Relaxed crystal structures

RbCoH3 (P63/mmc), relaxed in r2SCAN:
{"group": "P6_3/mmc", "cell": {"a": 5.86, "c": 4.589}, "sites": [["Rb", "2c", "1/3", "2/3", 0.25], ["Co", "2a", 0, 0, 0], ["H", "6h", 0.8789, 0.7578, 0.25]]}

RbNiH3 (P63/mmc), relaxed in r2SCAN:
{"group": "P6_3/mmc", "cell": {"a": 5.863, "c": 4.65}, "sites": [["Rb", "2c", "1/3", "2/3", 0.25], ["Ni", "2a", 0, 0, 0], ["H", "6h", 0.8803, 0.7606, 0.25]]}

KNiH3 (P63/mmc), relaxed in r2SCAN:
{"group": "P6_3/mmc", "cell": {"a": 5.582, "c": 4.632}, "sites": [["K", "2c", "1/3", "2/3", 0.25], ["Ni", "2a", 0, 0, 0], ["H", "6h", 0.8745, 0.749, 0.25]]}

BaNiH3 (P63/mmc), relaxed in r2SCAN:
{"group": "P6_3/mmc", "cell": {"a": 5.534, "c": 4.736}, "sites": [["Ba", "2c", "1/3", "2/3", 0.25], ["Ni", "2a", 0, 0, 0], ["H", "6h", 0.8667, 0.7334, 0.25]]}

BaPdH3 (P63/mmc), relaxed in r2SCAN:
{"group": "P6_3/mmc", "cell": {"a": 5.618, "c": 5.278}, "sites": [["Ba", "2c", "1/3", "2/3", 0.25], ["Pd", "2a", 0, 0, 0], ["H", "6h", 0.8589, 0.7178, 0.25]]}
